Relaxed structures: Ho on AlGaSb2(001)

The contact is strained to fit the semiconductor's face, in one or more orientations, and the learned potential PET-MAD chose the terminations. DFT then relaxed each cell, with the semiconductor's middle held.

A periodic cell with two interfaces (Al9Ga11Ho29Sb24), relaxed in r2SCAN:
73
Lattice="4.3582 4.3582 0 -8.7165 4.3582 0 -0.9738 -2.7293 38.2391" pbc="T T T"
Al -2.179 2.179 0.772
Al 2.179 2.179 0.772
Al -2.179 6.537 0.772
Sb -4.358 2.179 2.316
Sb 0 2.179 2.316
Sb -4.358 6.537 2.316
Ga 0 0 3.848
Ga -4.358 4.358 3.848
Ga 0 4.358 3.848
Sb -6.537 4.358 5.38
Sb -2.179 4.358 5.38
Sb 2.179 4.358 5.38
Al 2.267 2.221 6.905
Al -2.147 6.487 6.948
Al -2.263 2.191 6.969
Sb 0.023 2.221 8.412
Sb -4.381 2.334 8.613
Sb -4.341 6.382 8.596
Ho -6.649 4.368 9.312
Ga -1.027 -0.008 9.793
Ga 0.857 4.371 9.805
Ho 0.05 2.196 11.71
Ho -4.297 6.572 11.744
Ho -4.355 2.03 11.786
Sb -6.455 4.357 12.373
Sb -2.265 4.261 12.505
Sb -1.995 -0.018 12.759
Ho -4.595 4.575 14.931
Ho -2.054 2.087 14.957
Ho -8.233 3.854 14.958
Ho 1.508 2.777 15.144
Ho -1.165 5.53 15.128
Ho -3.202 6.114 17.827
Ho -1.45 0.028 17.89
Ho -4.012 2.637 17.882
Ho -0.567 3.48 17.881
Ho -6.631 5.17 17.861
Ho -5.542 1.155 20.623
Ho -4.627 4.672 20.642
Ho -1.997 2.025 20.688
Ho 1.445 2.964 20.669
Ho -8.097 3.768 20.684
Ho -4.018 2.595 23.347
Ho 1.989 0.966 23.391
Ho -1.323 -0.098 23.533
Ho -0.613 3.573 23.535
Ho -3.164 6.117 23.524
Sb -3.005 3.975 25.946
Sb -7.605 3.835 25.985
Sb -3.133 -0.413 26.079
Ho -5.256 1.824 26.607
Ho -5.36 5.996 26.61
Ho -0.939 1.77 26.68
Ho -2.931 -0.489 29.132
Ho -7.683 3.829 29.086
Ga -5.304 5.711 29.441
Ga -5.443 1.276 29.468
Ga -1.005 1.981 29.554
Sb -7.542 1.584 31.253
Sb 1.219 1.632 31.299
Sb -3.195 1.667 31.272
Al -3.153 -0.55 32.859
Al -7.511 3.808 32.859
Al -3.153 3.808 32.859
Sb -0.974 -0.55 34.403
Sb -5.332 3.808 34.403
Sb -0.974 3.808 34.403
Ga -5.332 1.629 35.935
Ga -0.974 1.629 35.935
Ga -5.332 5.987 35.935
Sb -7.511 1.629 37.467
Sb -3.153 1.629 37.467
Sb 1.205 1.629 37.467
